Relaxed structures from a DFT study of interstitial O near the interface of amorphous Al2O3 on amorphous InGaZn4O7

They can include metastable forms and reference structures, such as a clean host or a free molecule. Learned potentials proposed many of the starting structures, and made any amorphous part.

A periodic cell (Al52Ga11In11O156Zn44, charge -1, net moment 1 μB), relaxed in HSE06:
274
Lattice="11 0 0 0 11 0 0 0 25.5228" pbc="T T T"
Zn 0.743 1.456 0.081
Zn 3.389 4.327 0.19
Al 10.544 4.648 0.317
Zn 2.331 6.891 0.255
O 8.585 7.678 0.263
Zn 5.084 8.809 0.341
Ga 6.602 0.493 0.412
O 5.423 4.281 0.405
Zn 10.544 7.859 0.493
O 7.076 9.713 0.544
O 3.157 8.811 0.745
In 7.401 5.745 0.83
O 5.91 7.251 1.334
Zn 8.661 2.196 1.393
O 3.957 1.768 1.5
O 2.908 5.628 1.521
O 10.53 1.542 1.783
O 6.845 1.289 2.064
O 7.773 3.837 2.091
O 10.735 4.534 2.133
In 7.714 8.442 2.104
O 0.781 7.614 2.179
In 5.686 3.099 2.259
Zn 4.451 6.511 2.362
Zn 1.26 5.729 2.575
Zn 2.357 8.858 2.554
O 8.274 6.494 2.677
Zn 10.692 10.868 2.693
Ga 3.084 0.961 2.89
O 9.523 9.331 2.96
O 1.685 10.673 2.965
Zn 0.338 2.8 3.111
O 4.898 4.867 3.304
In 8.921 4.766 3.635
O 3.779 7.907 3.62
O 2.216 2.454 3.695
Zn 10.534 7.77 3.674
O 6.948 9.565 3.652
O 4.37 0.012 3.801
Zn 6.303 0.587 3.81
O 5.52 2.499 4.355
O 1.938 5.467 4.449
Zn 5.268 8.926 4.426
In 3.441 3.872 4.59
Ga 8.649 10.009 4.588
O 10.286 0.165 4.737
O 10.236 3.37 4.697
Zn 5.803 5.698 4.812
O 9.949 6.307 4.987
O 0.955 8.431 4.958
Zn 1.091 10.399 5
Zn 2.618 7.302 5.086
O 7.676 0.419 5.343
O 7.6 4.966 5.325
O 6.376 7.348 5.57
Zn 4.236 0.482 5.675
In 0.381 4.833 5.735
O 8.962 8.633 5.781
Zn 9.43 1.542 5.911
Ga 8.159 6.847 5.883
O 4.641 4.627 6.065
O 2.383 0.193 6.201
In 6.437 3.2 6.174
O 5.063 9.738 6.18
O 1.786 3.563 6.675
In 10.762 7.989 6.668
O 3.267 7.7 6.859
Zn 6.61 10.805 6.885
O 5.348 1.445 7.001
Zn 1.509 1.642 7.031
O 8.186 2.429 7.148
Zn 5.333 8.116 7.21
O 0.56 6.16 7.414
Zn 2.779 9.574 7.436
O 10.696 1.437 7.607
O 8.754 6.914 7.725
O 0.802 9.347 7.734
Zn 4.686 5.122 7.945
O 6.25 4.033 8.187
Zn 2.319 6.8 8.257
O 6.76 9.66 8.438
Zn 9.703 2.843 8.545
Ga 1.975 3.821 8.522
O 5.619 6.751 8.537
Zn 4.241 1.175 8.572
Zn 0.058 10.828 8.683
Zn 7.004 2.366 8.802
Zn 7.315 5.62 8.817
O 2.559 2.105 8.897
O 3.844 10.293 8.926
Zn 10.259 5.715 8.955
O 3.123 5.106 9.104
In 8.316 8.52 9.118
O 8.794 4.465 9.344
O 0.403 4 9.424
O 9.501 10.117 9.714
O 5.694 1.407 9.93
O 2.449 7.674 9.921
O 8.571 2.041 10.091
Zn 5.707 10.245 10.094
O 10.498 7.091 10.291
O 1.184 10.968 10.297
O 7.558 7.099 10.411
Zn 5.539 7.274 10.398
In 2.859 9.601 10.687
Ga 8.572 0.368 10.834
In 2.171 1.688 10.99
Ga 8.438 3.678 11.114
Ga 1.13 7.241 11.087
Zn 3.492 5.106 11.219
O 4.784 8.843 11.248
Ga 5.42 2.467 11.399
O 6.623 3.887 11.374
Zn 0.419 4.397 11.388
Zn 10.789 9.954 11.41
O 7.176 10.397 11.387
O 3.721 3.18 11.489
Zn 9.008 6.952 11.719
O 3.514 0.307 11.815
O 9.611 4.926 11.856
O 4.968 6.138 11.951
O 1.214 8.802 12.045
O 1.732 5.749 12.08
O 9.799 0.417 12.182
O 0.744 2.653 12.155
O 9.422 8.645 12.655
Zn 6.49 5.297 12.795
O 8.485 2.637 12.912
Zn 4.752 7.851 12.984
Zn 7.759 9.578 13.034
O 5.651 1.63 13.141
Ga 10.21 1.967 13.122
Al 4.138 0.532 13.418
O 8.024 6.239 13.628
Zn 0.04 8.569 13.697
Zn 9.695 5.293 13.811
O 3.036 7.541 13.904
Al 2.042 6.072 14.047
Ga 7.139 2.412 14.136
Zn 4.339 3.24 14.108
O 6.359 8.322 14.114
Zn 1.583 2.709 14.151
O 2.771 4.436 14.249
O 3.197 1.665 14.268
O 0.259 6.676 14.26
O 4.248 9.995 14.349
O 0.21 1.259 14.43
O 10.593 3.755 14.398
O 6.207 4.06 14.352
O 7.24 10.624 14.629
O 1.255 9.633 14.82
Al 7.591 7.321 14.987
Al 2.873 8.935 14.963
Al 5.807 9.764 15.27
Al 0.393 0.001 15.551
O 7.802 1.873 15.793
O 9.048 7.853 15.865
Al 8.144 0.17 16.007
O 4.386 5.694 16.022
O 1.869 6.014 16.004
O 9.744 10.435 15.976
Al 10.801 3.777 16.118
Al 5.923 4.763 16.072
Al 0.241 6.715 16.087
O 4.623 3.229 16.187
Al 3 4.436 16.157
O 6.873 6.354 16.249
O 1.536 3.249 16.263
O 5.37 0.164 16.572
O 10.133 5.427 16.585
O 3.191 8.465 16.616
O 6.344 8.876 16.706
O 0.987 0.503 17.041
O 7.412 4.135 16.974
Al 9.766 8.977 16.983
O 0.367 8.206 17.085
Al 4.879 1.772 17.161
O 9.882 2.854 17.222
Al 3.529 6.498 17.415
Al 1.67 1.973 17.525
Al 8.553 5.365 17.515
Al 7.987 2.535 17.551
O 7.762 10.963 17.743
Al 6.455 7.447 17.81
O 3.1 4.736 17.927
Al 1.952 8.71 17.884
O 3.323 1.506 17.973
Al 6.099 10.227 17.994
O 6.199 2.321 18.267
O 5.049 6.562 18.445
O 7.796 6.562 18.585
O 2.43 7.211 18.617
O 9.536 9.425 18.686
O 1.129 2.923 18.9
O 2.234 10.08 18.937
O 9.191 4.536 19.04
O 8.841 1.864 19.071
Al 10.242 3.052 19.078
O 6.07 8.8 19.088
O 5.109 0.092 19.345
Al 8.966 0.112 19.263
Al 3.354 0.379 19.36
Al 2.559 4.173 19.474
Al 5.721 3.039 19.804
O 3.916 3.045 20.08
O 6.485 4.626 20.074
O 1.201 5.27 20.062
Al 8.255 5.571 20.137
Al 5.256 5.893 20.071
Al 10.068 8.484 20.07
O 0.794 8.429 20.216
O 10.703 0.24 20.322
Al 2.102 6.937 20.331
O 9.428 6.944 20.421
Al 1.227 10.171 20.544
O 3.639 5.532 20.61
Al 5.121 8.59 20.558
O 7.772 10.813 20.572
Al 6.116 0.314 20.893
O 10.559 3.031 20.893
O 3.41 8.263 20.931
O 2.527 0.429 20.955
O 5.767 1.99 21.222
O 5.96 7.11 21.176
Al 0.647 4.307 21.397
O 9.489 9.122 21.625
Al 10.704 1.464 21.689
O 5.348 9.928 21.656
Al 4.032 2.622 21.89
O 2.305 3.683 22.026
O 8.536 5.446 21.967
O 1.947 6.612 22.112
Al 9.141 7.221 22.155
Al 8.44 10.458 22.237
O 9.205 1.098 22.52
Al 3.347 5.301 22.513
O 0.944 10.091 22.467
Al 3.074 8.004 22.709
Al 2.271 0.366 22.833
O 4.655 4.03 22.823
O 0.966 1.705 22.945
O 6.851 0.236 23.034
O 0.163 4.734 23.004
O 3.864 1.235 23.069
O 4.304 6.769 23.139
Al 6.058 7.085 23.059
O 7.769 7.663 23.125
O 10.535 7.45 23.216
O 7.404 3.268 23.423
Al 10.647 9.246 23.429
O 3.362 9.704 23.406
Al 5.146 10.328 23.405
Al 8.206 4.821 23.531
Al 7.895 1.611 23.578
Al 0.894 6.316 23.62
Al 1.441 3.447 23.766
O 8.986 9.845 23.878
O 6.615 5.581 24.031
O 5.881 8.703 24.05
Al 5.831 3.902 24.12
O 2.389 5.156 24.124
O 1.986 7.828 24.161
Al 7.763 8.77 24.586
O 2.701 2.778 24.905
Al 2.145 9.501 24.916
O 2.204 0.309 25.003
O 5.463 2.321 24.959
Al 3.79 1.406 25.14
O 0.214 3.223 25.132
O 0.33 9.439 25.128
O 4.978 10.962 25.138
O 8.922 4.849 25.155
O 8.116 1.347 25.274
O 0.364 6.143 25.42

A periodic cell (Al52Ga11In11O156Zn44, charge -2), relaxed in HSE06:
274
Lattice="11 0 0 0 11 0 0 0 25.5228" pbc="T T T"
Zn 0.736 1.434 0.069
Zn 3.461 4.327 0.206
Zn 2.359 6.866 0.219
Ga 6.547 0.61 0.305
Al 10.539 4.653 0.32
O 8.563 7.7 0.259
Zn 5.066 8.893 0.353
O 5.49 4.446 0.484
Zn 10.524 7.851 0.485
O 7.104 9.806 0.504
O 3.107 8.786 0.74
In 7.322 5.767 0.808
Zn 8.659 2.178 1.379
O 5.88 7.369 1.354
O 3.951 1.787 1.49
O 2.905 5.626 1.527
O 10.546 1.542 1.784
O 6.833 1.3 2.029
O 7.808 3.813 2.106
O 10.729 4.551 2.144
In 7.681 8.495 2.069
In 5.703 3.121 2.186
O 0.743 7.619 2.191
Zn 4.454 6.534 2.334
Zn 2.325 8.853 2.537
Zn 1.256 5.745 2.56
O 8.196 6.51 2.672
Zn 10.675 10.872 2.689
Ga 3.081 0.975 2.867
O 9.501 9.346 2.976
O 1.679 10.681 2.962
Zn 0.334 2.815 3.1
O 4.915 4.904 3.298
In 8.909 4.788 3.607
O 3.756 7.922 3.618
O 2.212 2.46 3.7
Zn 10.513 7.787 3.675
O 6.933 9.582 3.664
O 4.363 0.02 3.791
Zn 6.301 0.606 3.758
O 5.491 2.519 4.337
O 1.936 5.471 4.446
Zn 5.222 8.981 4.394
In 3.475 3.885 4.532
Ga 8.632 10.019 4.596
O 10.28 0.175 4.746
O 10.23 3.382 4.7
Zn 5.814 5.731 4.792
O 9.936 6.332 4.986
O 0.952 8.451 4.958
Zn 1.1 10.422 4.972
Zn 2.61 7.301 5.075
O 7.661 0.442 5.336
O 7.601 4.978 5.326
O 6.382 7.365 5.584
Zn 4.234 0.528 5.652
In 0.377 4.845 5.721
O 8.953 8.659 5.817
Zn 9.42 1.568 5.889
Ga 8.161 6.855 5.881
In 6.427 3.223 6.149
O 4.636 4.645 6.051
O 2.382 0.212 6.196
O 5.022 9.752 6.181
O 1.753 3.574 6.696
In 10.771 8.015 6.66
O 3.26 7.695 6.856
Zn 6.589 10.81 6.862
O 5.342 1.463 7.001
Zn 1.486 1.658 7.008
O 8.178 2.449 7.138
Zn 5.323 8.107 7.18
O 0.547 6.176 7.41
Zn 2.805 9.588 7.405
O 10.685 1.436 7.614
O 8.738 6.904 7.733
O 0.828 9.338 7.76
Zn 4.672 5.135 7.926
O 6.237 4.043 8.181
Zn 2.304 6.812 8.257
O 6.753 9.685 8.431
Zn 9.687 2.847 8.534
Ga 1.963 3.825 8.53
O 5.61 6.761 8.535
Zn 4.228 1.183 8.564
Zn 0.065 10.828 8.678
Zn 6.985 2.367 8.779
Zn 7.307 5.623 8.8
O 2.55 2.11 8.909
Zn 10.251 5.722 8.947
O 3.84 10.302 8.929
O 3.119 5.108 9.105
In 8.295 8.525 9.093
O 8.786 4.469 9.346
O 0.393 4.011 9.435
O 9.497 10.108 9.705
O 5.685 1.414 9.927
O 2.459 7.661 9.934
O 8.556 2.04 10.083
Zn 5.697 10.252 10.086
O 10.506 7.076 10.304
O 1.177 10.966 10.305
O 7.555 7.113 10.409
Zn 5.534 7.278 10.396
In 2.852 9.6 10.68
Ga 8.565 0.364 10.818
In 2.169 1.686 10.993
Ga 8.431 3.677 11.107
Ga 1.137 7.232 11.097
Zn 3.494 5.106 11.209
O 4.779 8.846 11.25
Ga 5.417 2.466 11.4
O 6.62 3.885 11.383
Zn 0.41 4.399 11.391
Zn 10.778 9.939 11.402
O 7.168 10.4 11.383
O 3.72 3.18 11.498
Zn 9.005 6.953 11.712
O 3.511 0.302 11.817
O 9.601 4.922 11.863
O 4.967 6.139 11.952
O 1.21 8.797 12.047
O 1.734 5.74 12.091
O 9.792 0.412 12.167
O 0.738 2.651 12.156
O 9.419 8.644 12.656
Zn 6.488 5.296 12.801
O 8.485 2.632 12.915
Zn 4.749 7.854 12.984
Zn 7.753 9.579 13.03
O 5.647 1.627 13.145
Ga 10.206 1.954 13.112
Al 4.134 0.526 13.42
O 8.021 6.238 13.633
Zn 0.038 8.564 13.7
Zn 9.691 5.288 13.817
O 3.038 7.535 13.912
Ga 7.14 2.406 14.14
Zn 4.339 3.231 14.113
Al 2.045 6.062 14.055
O 6.358 8.325 14.114
Zn 1.576 2.707 14.154
O 3.189 1.658 14.265
O 2.774 4.426 14.255
O 0.263 6.674 14.266
O 0.203 1.251 14.424
O 10.602 3.759 14.407
O 6.209 4.055 14.356
O 4.248 9.992 14.357
O 7.239 10.626 14.63
O 1.257 9.629 14.818
Al 7.586 7.321 14.992
Al 2.873 8.928 14.973
Al 5.808 9.765 15.281
Al 0.393 10.995 15.549
O 7.808 1.87 15.796
O 9.049 7.847 15.864
Al 8.145 0.165 16.012
O 4.382 5.678 16.029
O 1.868 5.995 16.008
O 9.745 10.427 15.972
Al 10.811 3.776 16.128
Al 5.927 4.759 16.077
Al 0.247 6.709 16.092
O 4.628 3.215 16.189
Al 3.003 4.419 16.166
O 6.854 6.357 16.244
O 1.541 3.235 16.268
O 5.374 0.158 16.581
O 10.142 5.424 16.597
O 3.189 8.457 16.623
O 6.358 8.875 16.709
O 0.99 0.498 17.035
O 7.425 4.135 16.971
Al 9.768 8.97 16.984
O 0.372 8.2 17.085
Al 4.885 1.765 17.175
O 9.888 2.853 17.227
Al 3.537 6.474 17.432
Al 1.677 1.96 17.534
Al 8.572 5.35 17.535
Al 7.996 2.532 17.557
O 7.768 10.961 17.745
Al 6.458 7.439 17.813
O 3.109 4.712 17.939
Al 1.956 8.696 17.902
O 3.329 1.498 17.982
Al 6.107 10.228 18.012
O 6.209 2.323 18.267
O 5.058 6.543 18.45
O 7.803 6.554 18.583
O 2.429 7.186 18.618
O 9.539 9.416 18.682
O 1.137 2.906 18.907
O 2.244 10.076 18.935
O 8.847 1.861 19.073
Al 10.254 3.042 19.093
O 9.198 4.525 19.051
O 6.061 8.789 19.086
Al 8.976 0.107 19.276
O 5.122 0.101 19.358
Al 3.363 0.375 19.381
Al 2.586 4.153 19.5
Al 5.741 3.022 19.819
O 3.938 3.015 20.104
O 6.501 4.613 20.074
O 1.218 5.245 20.068
Al 5.271 5.877 20.082
Al 10.072 8.469 20.064
Al 8.262 5.559 20.154
O 0.8 8.425 20.201
O 10.696 0.242 20.313
Al 2.111 6.913 20.337
O 9.438 6.927 20.418
Al 1.218 10.172 20.545
O 3.661 5.498 20.618
Al 5.126 8.568 20.566
O 7.771 10.795 20.563
Al 6.128 0.302 20.936
O 10.573 3.027 20.9
O 3.415 8.229 20.919
O 2.509 0.42 20.956
O 5.806 1.988 21.24
O 5.973 7.095 21.178
Al 0.672 4.291 21.418
O 9.484 9.11 21.605
Al 10.701 1.46 21.702
O 5.33 9.911 21.653
Al 4.083 2.611 21.933
O 2.336 3.681 22.043
O 8.54 5.446 21.976
O 1.952 6.587 22.109
Al 9.136 7.221 22.155
Al 8.447 10.449 22.232
O 9.187 1.098 22.497
Al 3.379 5.275 22.546
O 0.916 10.104 22.459
Al 3.072 7.981 22.703
Al 2.259 0.363 22.852
O 4.682 3.998 22.903
O 6.85 0.204 23.015
O 3.879 1.184 23.043
O 0.965 1.718 22.952
O 0.183 4.719 23.021
O 4.309 6.759 23.133
Al 6.067 7.068 23.082
O 7.771 7.672 23.124
O 10.538 7.443 23.204
O 7.425 3.272 23.435
Al 10.648 9.238 23.433
O 3.336 9.677 23.379
Al 5.114 10.298 23.408
Al 8.189 4.827 23.547
Al 7.875 1.609 23.579
Al 0.894 6.311 23.622
Al 1.482 3.453 23.793
O 9 9.841 23.86
O 6.615 5.575 24.042
O 5.874 8.685 24.045
O 2.404 5.168 24.147
O 1.969 7.822 24.142
Al 5.849 3.796 24.253
Al 7.747 8.807 24.584
O 5.585 2.153 24.937
O 2.799 2.791 24.861
Al 2.135 9.496 24.906
O 2.191 0.312 24.951
Al 3.886 1.41 25.092
O 0.323 9.431 25.128
O 0.289 3.24 25.18
O 8.921 4.864 25.167
O 4.897 10.842 25.161
O 8.206 1.327 25.253
O 0.363 6.147 25.423

A periodic cell (Al52Ga11In11O156Zn44, charge +1, net moment 1 μB), relaxed in HSE06:
274
Lattice="11 0 0 0 11 0 0 0 25.5228" pbc="T T T"
Zn 3.401 4.47 0.067
Zn 0.567 1.365 0.178
O 8.502 7.691 0.2
Al 10.662 4.603 0.331
Zn 2.182 7.069 0.428
Zn 10.476 7.904 0.366
Zn 5.094 8.691 0.387
Ga 6.669 0.539 0.469
In 7.432 5.767 0.541
O 5.356 4.307 0.58
O 7.008 9.748 0.59
O 3.204 8.891 0.774
Zn 8.599 2.377 1.371
O 6.015 7.208 1.447
O 2.924 5.68 1.48
O 3.974 1.871 1.675
O 10.43 1.619 1.812
O 6.88 1.415 2.087
O 7.752 4.077 2.053
O 10.807 4.523 2.133
O 0.854 7.663 2.069
In 7.737 8.467 2.134
In 5.694 3.203 2.403
Zn 4.45 6.521 2.395
Zn 1.29 5.767 2.601
Zn 2.369 8.945 2.609
O 8.78 6.763 2.794
Zn 10.712 10.954 2.762
O 9.498 9.472 2.934
Ga 3.053 0.989 3.021
O 1.666 10.721 3.037
Zn 0.331 2.834 3.134
O 4.802 4.901 3.41
Zn 10.431 7.762 3.5
O 3.781 7.932 3.628
In 8.925 4.874 3.651
O 6.958 9.641 3.691
O 4.381 0 3.811
Zn 6.299 0.602 3.796
O 2.167 2.477 3.776
O 5.493 2.467 4.373
O 1.875 5.495 4.478
Zn 5.266 8.951 4.452
Ga 8.674 10.053 4.621
O 10.202 3.379 4.719
In 3.33 3.917 4.689
O 10.29 0.191 4.784
O 0.871 8.37 4.835
Zn 5.718 5.746 4.895
Zn 2.577 7.339 5.073
O 9.916 6.256 5.189
Zn 1.022 10.317 5.174
O 7.527 4.962 5.272
O 7.67 0.483 5.419
O 6.365 7.378 5.585
Zn 4.254 0.495 5.689
Zn 9.606 1.673 5.849
In 0.352 4.833 5.809
O 8.933 8.653 5.783
Ga 8.139 6.869 5.912
In 6.34 3.213 6.132
O 4.601 4.616 6.133
O 2.407 0.231 6.188
O 5.056 9.752 6.205
In 10.741 7.925 6.602
O 1.808 3.588 6.686
O 3.257 7.725 6.836
Zn 6.593 10.802 6.93
O 5.338 1.461 7.024
O 8.071 2.244 6.984
Zn 1.56 1.65 7.075
Zn 5.349 8.143 7.255
O 0.754 9.479 7.448
Zn 2.799 9.591 7.423
O 0.588 6.168 7.481
O 10.706 1.518 7.606
O 8.734 6.926 7.749
Zn 4.756 5.102 8.011
O 6.373 4.032 8.127
Zn 2.368 6.793 8.246
O 6.742 9.62 8.445
Ga 2.041 3.845 8.54
O 5.643 6.743 8.543
Zn 4.246 1.159 8.594
Zn 0.051 10.805 8.632
Zn 7.015 2.381 8.838
Zn 9.968 2.828 8.792
Zn 7.388 5.642 8.822
O 2.574 2.113 8.889
O 3.844 10.286 8.924
Zn 10.282 5.736 8.989
O 3.178 5.125 9.128
In 8.325 8.523 9.152
O 8.862 4.407 9.289
O 0.487 4.001 9.484
O 9.516 10.129 9.68
O 5.708 1.403 9.93
O 2.375 7.735 9.867
O 8.583 2.025 10.05
Zn 5.705 10.225 10.102
O 1.182 10.974 10.238
O 10.473 7.119 10.307
O 7.57 7.065 10.411
Zn 5.557 7.259 10.41
In 2.862 9.606 10.693
Ga 8.583 0.357 10.826
In 2.156 1.686 10.99
Ga 8.433 3.663 11.122
Ga 1.116 7.268 11.084
O 4.779 8.829 11.239
O 6.615 3.889 11.314
Zn 3.494 5.1 11.26
Ga 5.412 2.461 11.4
Zn 10.806 9.981 11.409
O 7.2 10.36 11.354
O 3.714 3.172 11.472
Zn 0.442 4.409 11.457
O 3.503 0.309 11.809
O 9.608 4.914 11.831
Zn 8.998 6.968 11.751
O 4.971 6.135 11.953
O 1.222 8.826 12.046
O 9.82 0.451 12.15
O 1.737 5.776 12.062
O 0.746 2.648 12.169
O 9.428 8.675 12.644
Zn 6.488 5.284 12.78
O 8.454 2.615 12.867
Zn 4.75 7.846 12.988
Zn 7.755 9.579 13.034
O 5.644 1.62 13.121
Ga 10.196 1.985 13.143
Al 4.136 0.52 13.413
O 8.017 6.241 13.595
Zn 0.036 8.582 13.699
Zn 9.674 5.28 13.799
O 3.021 7.534 13.875
Al 2.021 6.072 14.037
Ga 7.124 2.403 14.117
Zn 4.323 3.246 14.099
O 6.365 8.327 14.099
Zn 1.586 2.663 14.162
O 2.735 4.421 14.218
O 0.224 6.662 14.209
O 3.21 1.649 14.28
O 6.2 4.054 14.329
O 4.245 9.976 14.333
O 0.205 1.229 14.421
O 10.513 3.707 14.384
O 7.221 10.646 14.603
O 1.254 9.622 14.847
Al 2.871 8.915 14.945
Al 7.585 7.309 14.97
Al 5.807 9.76 15.254
Al 0.372 10.988 15.566
O 7.81 1.881 15.763
O 9.072 7.803 15.83
Al 8.135 0.173 15.983
O 4.35 5.687 15.984
O 1.816 6.007 15.96
Al 0.177 6.709 16.039
O 9.717 10.405 15.955
Al 10.759 3.759 16.102
Al 2.959 4.445 16.126
Al 5.901 4.769 16.054
O 1.496 3.25 16.242
O 4.604 3.24 16.158
O 6.822 6.365 16.215
O 5.343 0.151 16.551
O 10.107 5.403 16.568
O 3.197 8.401 16.586
O 6.401 8.894 16.69
O 7.399 4.145 16.976
Al 9.737 8.949 16.967
O 0.903 0.535 17.065
Al 4.849 1.772 17.106
O 0.339 8.18 17.062
O 9.849 2.864 17.241
Al 3.525 6.498 17.386
Al 1.624 1.994 17.519
Al 7.963 2.522 17.527
Al 8.56 5.345 17.536
O 7.745 0.012 17.725
Al 6.437 7.446 17.782
Al 1.929 8.641 17.822
O 3.289 1.516 17.919
O 3.063 4.741 17.895
Al 6.095 10.234 17.971
O 6.172 2.326 18.205
O 5.039 6.542 18.41
O 7.795 6.583 18.552
O 2.432 7.189 18.613
O 9.479 9.415 18.662
O 2.225 10.025 18.829
O 1.098 2.945 18.904
O 8.794 1.889 19.09
Al 10.202 3.058 19.093
O 9.183 4.565 19.092
O 5.99 8.806 19.063
Al 8.948 0.128 19.234
Al 3.334 0.33 19.233
O 5.09 0.11 19.313
Al 2.508 4.191 19.435
Al 5.731 3.097 19.711
O 3.926 3.115 20.036
O 6.459 4.687 20.055
O 1.153 5.28 20.065
Al 8.199 5.62 20.14
Al 5.202 5.933 20.058
O 0.74 8.401 20.138
Al 10.015 8.498 20.056
O 10.69 0.226 20.233
Al 2.047 6.955 20.32
Al 1.198 10.131 20.405
O 9.333 6.997 20.457
O 3.573 5.6 20.602
Al 5.051 8.649 20.558
O 7.759 10.795 20.552
Al 6.107 0.346 20.843
O 2.455 0.425 20.778
O 10.554 2.993 20.934
O 3.323 8.349 20.965
O 5.848 2.055 21.129
O 5.864 7.158 21.172
Al 0.614 4.312 21.395
Al 10.777 1.383 21.649
O 9.527 9.165 21.646
O 5.317 9.986 21.66
Al 4.154 2.632 21.785
O 2.243 3.717 22.018
O 8.409 5.539 22.017
O 1.851 6.649 22.122
Al 9.039 7.287 22.186
Al 8.401 10.445 22.219
O 0.949 10.085 22.347
O 9.297 1.034 22.517
Al 3.306 5.348 22.465
Al 2.355 0.318 22.576
O 4.729 4.098 22.662
Al 2.987 8.072 22.735
O 3.944 1.165 22.781
O 1.079 1.625 22.933
O 10.854 4.78 22.938
O 6.863 0.318 22.995
O 7.638 7.89 23.024
O 4.217 6.831 23.136
Al 5.971 7.207 23.057
O 7.722 3.311 23.192
Al 9.059 4.546 23.281
O 10.451 7.479 23.272
Al 10.618 9.305 23.352
Al 5.081 10.57 23.376
Al 7.987 1.609 23.532
O 3.268 9.846 23.468
Al 6.181 4.14 23.636
Al 0.856 6.361 23.644
Al 1.656 3.273 23.756
O 8.953 9.896 23.898
O 2.28 5.098 24.039
O 6.496 5.785 24.117
O 5.769 8.847 24.096
O 1.958 7.87 24.218
Al 7.681 8.862 24.562
O 3.047 2.793 24.762
Al 2.127 9.596 24.98
O 5.057 0.376 25.079
O 0.419 3.199 25.108
O 9.06 4.725 25.079
O 0.302 9.538 25.062
O 5.93 3.3 25.214
O 8.102 1.445 25.255
O 0.341 6.155 25.409
O 2.188 0.357 25.454
Al 3.656 1.377 25.52
